Relaxed structures from a DFT study of gaseous Zn(OiPr); name: isopropoxozinc

They can include metastable forms and fragments. An ion may have rearranged or come apart. Learned potentials proposed many of the starting structures.

The neutral form of Zn(OiPr) (3 C, 7 H, 1 O and 1 Zn atoms, doublet), relaxed in ωB97X-D3(BJ):
12
pbc="F F F"
Zn 0.176 2.53 1.033
C -1.298 -0.283 -0.023
C 0.062 0.157 -0.555
C 1.2 -0.539 0.185
O 0.202 1.557 -0.514
H -1.376 -0.052 1.048
H -1.448 -1.36 -0.145
H -2.097 0.245 -0.547
H 0.121 -0.125 -1.617
H 1.148 -1.626 0.07
H 2.164 -0.193 -0.193
H 1.147 -0.311 1.257

The cation of Zn(OiPr) (3 C, 7 H, 1 O and 1 Zn atoms, charge +1, singlet), relaxed in ωB97X-D3(BJ):
12
pbc="F F F"
Zn 0.793 1.982 1.076
C -1.36 -0.288 -0.067
C -0.011 0.179 -0.572
C 1.154 -0.436 0.195
O 0.086 1.607 -0.517
H -1.464 -0.065 1.004
H -1.477 -1.366 -0.198
H -2.162 0.22 -0.602
H 0.115 -0.066 -1.635
H 1.148 -1.527 0.229
H 2.118 -0.102 -0.196
H 1.059 -0.138 1.282

The anion of Zn(OiPr) (3 C, 7 H, 1 O and 1 Zn atoms, charge -1, singlet), relaxed in ωB97X-D3(BJ):
12
pbc="F F F"
Zn 3.012 -1.145 -0.643
C -0.705 0.325 -1.129
C 0.345 0.043 -0.044
C -0.33 -0.021 1.334
O 1.03 -1.122 -0.312
H -1.416 -0.508 -1.172
H -1.259 1.255 -0.939
H -0.214 0.399 -2.103
H 1.02 0.929 -0.023
H -1.032 -0.863 1.356
H -0.877 0.902 1.572
H 0.426 -0.193 2.104
